Relaxed crystal structures

MnVS3 (P21/m), relaxed in r2SCAN:
{"group": "P2_1/m", "cell": {"a": 6.056, "b": 3.52, "c": 8.455, "beta": 102.88}, "sites": [["Mn", "2e", 0.2236, 0.25, 0.4828], ["V", "2e", 0.3866, 0.25, 0.8536], ["S", "2e", 0.5291, 0.25, 0.3377], ["S", "2e", 0.7487, 0.25, 1.0045], ["S", "2e", 0.9959, 0.25, 0.6732]]}

AlBS3 (Cc), relaxed in r2SCAN:
{"group": "Cc", "cell": {"a": 10.381, "b": 5.888, "c": 7.263, "beta": 117.84}, "sites": [["Al", "4a", 0.209, 0.9127, 0.116], ["B", "4a", 0.5207, 0.9028, 0.0275], ["S", "4a", 1.0014, 0.1008, 0.0265], ["S", "4a", 0.3525, 0.0714, -0.0197], ["S", "4a", 0.6756, 0.0414, 0.0338]]}

AlBS3 (P63), relaxed in r2SCAN:
{"group": "P6_3", "cell": {"a": 11.901, "c": 6.071}, "sites": [["Al", "6c", 0.201, 0.0405, 0], ["B", "6c", 0.5209, 0.1907, 0.0942], ["S", "6c", 0.1588, 0.1979, 0.1198], ["S", "6c", 0.3743, 0.0335, 0.1087], ["S", "6c", 0.5098, 0.3357, 0.0934]]}

BeSiS3 (P42/mnm), relaxed in r2SCAN:
{"group": "P4_2/mnm", "cell": {"a": 5.013, "c": 15.034}, "sites": [["Be", "4d", 0, 0.5, 0.25], ["Si", "4e", 0, 0, 0.0913], ["S", "4g", 0.2295, 0.7705, 0], ["S", "8j", 0.2498, 0.2498, 0.1711]]}

AlBS3 (Cmc21), relaxed in r2SCAN:
{"group": "Cmc2_1", "cell": {"a": 3.741, "b": 19.969, "c": 5.456}, "sites": [["Al", "4a", 0, 0.2004, 0], ["B", "4a", 0, 0.0373, 0.1149], ["S", "4a", 0, 0.0415, 0.7805], ["S", "4a", 0, 0.1173, 0.2665], ["S", "4a", 0, 0.2933, 0.2553]]}

AlBS3 (C2/m), relaxed in r2SCAN:
{"group": "C2/m", "cell": {"a": 20.631, "b": 3.753, "c": 6.834, "beta": 121.42}, "sites": [["Al", "4i", 0.1995, 0, 0.0401], ["B", "4i", 0.0633, 0, 0.1067], ["S", "4i", 0.3291, 0, 0.1891], ["S", "4i", 0.1641, 0, 0.2942], ["S", "4i", 0.9962, 0, 0.2067]]}
